Relaxed structures: Pt2SSe

A uniaxial stress strained Pt2SSe along [110]. Positive strain is tensile. The atoms and the rest of the lattice relaxed, so that the only stress is the imposed one.

Pt2SSe (P-4m2), relaxed in HSE06 (VASP):
{"group": "P-4m2", "cell": {"a": 3.592, "c": 6.215}, "sites": [["Pt", "2g", 0, 0.5, 0.2596], ["S", "1d", 0, 0, 0.5], ["Se", "1a", 0, 0, 0]]}

Pt2SSe (P-4m2), relaxed in SG4 (VASP):
{"group": "P-4m2", "cell": {"a": 3.551, "c": 6.234}, "sites": [["Pt", "2g", 0, 0.5, 0.2609], ["S", "1d", 0, 0, 0.5], ["Se", "1a", 0, 0, 0]]}

Pt2SSe (P-4m2), -1% uniaxial strain along [110], relaxed in HSE06 (VASP):
{"group": "C222", "cell": {"a": 5.03, "b": 5.118, "c": 6.221}, "sites": [["Pt", "4k", 0.25, 0.25, 0.2596], ["S", "2d", 0, 0, 0.5], ["Se", "2a", 0, 0, 0]]}

Pt2SSe (P-4m2), -1% uniaxial strain along [110], relaxed in PBEsol (Quantum ESPRESSO):
{"group": "C222", "cell": {"a": 4.974, "b": 5.063, "c": 6.243}, "sites": [["Pt", "4k", 0.25, 0.25, 0.2607], ["S", "2d", 0, 0, 0.5], ["Se", "2a", 0, 0, 0]]}

Pt2SSe (P-4m2), -1% uniaxial strain along [110], relaxed in r2SCAN (VASP):
{"group": "C222", "cell": {"a": 5.013, "b": 5.102, "c": 6.284}, "sites": [["Pt", "4k", 0.25, 0.25, 0.26], ["S", "2d", 0, 0, 0.5], ["Se", "2a", 0, 0, 0]]}

Pt2SSe (P-4m2), -1% uniaxial strain along [110], relaxed in SG4 (VASP):
{"group": "C222", "cell": {"a": 4.971, "b": 5.061, "c": 6.24}, "sites": [["Pt", "4k", 0.25, 0.25, 0.2609], ["S", "2d", 0, 0, 0.5], ["Se", "2a", 0, 0, 0]]}

Pt2SSe (P-4m2), -2% uniaxial strain along [110], relaxed in HSE06 (VASP):
{"group": "C222", "cell": {"a": 4.979, "b": 5.155, "c": 6.228}, "sites": [["Pt", "4k", 0.25, 0.25, 0.2597], ["S", "2d", 0, 0, 0.5], ["Se", "2a", 0, 0, 0]]}

Pt2SSe (P-4m2), -2% uniaxial strain along [110], relaxed in PBEsol (Quantum ESPRESSO):
{"group": "C222", "cell": {"a": 4.924, "b": 5.1, "c": 6.249}, "sites": [["Pt", "4k", 0.25, 0.25, 0.2608], ["S", "2d", 0, 0, 0.5], ["Se", "2a", 0, 0, 0]]}

Pt2SSe (P-4m2), -2% uniaxial strain along [110], relaxed in r2SCAN (VASP):
{"group": "C222", "cell": {"a": 4.962, "b": 5.141, "c": 6.29}, "sites": [["Pt", "4k", 0.25, 0.25, 0.26], ["S", "2d", 0, 0, 0.5], ["Se", "2a", 0, 0, 0]]}

Pt2SSe (P-4m2), -2% uniaxial strain along [110], relaxed in SG4 (VASP):
{"group": "C222", "cell": {"a": 4.921, "b": 5.099, "c": 6.246}, "sites": [["Pt", "4k", 0.25, 0.25, 0.2609], ["S", "2d", 0, 0, 0.5], ["Se", "2a", 0, 0, 0]]}

Pt2SSe (P-4m2), -3% uniaxial strain along [110], relaxed in HSE06 (VASP):
{"group": "C222", "cell": {"a": 4.928, "b": 5.192, "c": 6.234}, "sites": [["Pt", "4k", 0.25, 0.25, 0.2597], ["S", "2d", 0, 0, 0.5], ["Se", "2a", 0, 0, 0]]}

Pt2SSe (P-4m2), -3% uniaxial strain along [110], relaxed in PBEsol (Quantum ESPRESSO):
{"group": "C222", "cell": {"a": 4.874, "b": 5.138, "c": 6.256}, "sites": [["Pt", "4k", 0.25, 0.25, 0.2608], ["S", "2d", 0, 0, 0.5], ["Se", "2a", 0, 0, 0]]}

Pt2SSe (P-4m2), -3% uniaxial strain along [110], relaxed in r2SCAN (VASP):
{"group": "C222", "cell": {"a": 4.912, "b": 5.179, "c": 6.296}, "sites": [["Pt", "4k", 0.25, 0.25, 0.2601], ["S", "2d", 0, 0, 0.5], ["Se", "2a", 0, 0, 0]]}

Pt2SSe (P-4m2), -3% uniaxial strain along [110], relaxed in SG4 (VASP):
{"group": "C222", "cell": {"a": 4.871, "b": 5.137, "c": 6.252}, "sites": [["Pt", "4k", 0.25, 0.25, 0.2609], ["S", "2d", 0, 0, 0.5], ["Se", "2a", 0, 0, 0]]}

Pt2SSe (P-4m2), -3% uniaxial strain along [110], other dimensions held, relaxed in HSE06 (VASP):
{"group": "C222", "cell": {"a": 4.928, "b": 5.08, "c": 6.215}, "sites": [["Pt", "4k", 0.25, 0.25, 0.2599], ["S", "2d", 0, 0, 0.5], ["Se", "2a", 0, 0, 0]]}

Pt2SSe (P-4m2), -3% uniaxial strain along [110], other dimensions held, relaxed in PBEsol (Quantum ESPRESSO):
{"group": "C222", "cell": {"a": 4.874, "b": 5.024, "c": 6.237}, "sites": [["Pt", "4k", 0.25, 0.25, 0.261], ["S", "2d", 0, 0, 0.5], ["Se", "2a", 0, 0, 0]]}

Pt2SSe (P-4m2), -3% uniaxial strain along [110], other dimensions held, relaxed in r2SCAN (VASP):
{"group": "C222", "cell": {"a": 4.912, "b": 5.064, "c": 6.278}, "sites": [["Pt", "4k", 0.25, 0.25, 0.2603], ["S", "2d", 0, 0, 0.5], ["Se", "2a", 0, 0, 0]]}

Pt2SSe (P-4m2), -3% uniaxial strain along [110], other dimensions held, relaxed in SG4 (VASP):
{"group": "C222", "cell": {"a": 4.871, "b": 5.022, "c": 6.234}, "sites": [["Pt", "4k", 0.25, 0.25, 0.2611], ["S", "2d", 0, 0, 0.5], ["Se", "2a", 0, 0, 0]]}
